Relaxed crystal structures

AgZn2AlTe4 (I-42m), relaxed in HSE06+D3:
{"group": "I-42m", "cell": {"a": 6.149, "c": 12.007}, "sites": [["Ag", "2a", 0, 0, 0], ["Zn", "4d", 0, 0.5, 0.25], ["Al", "2b", 0, 0, 0.5], ["Te", "8i", 0.2399, 0.2399, 0.3724]]}
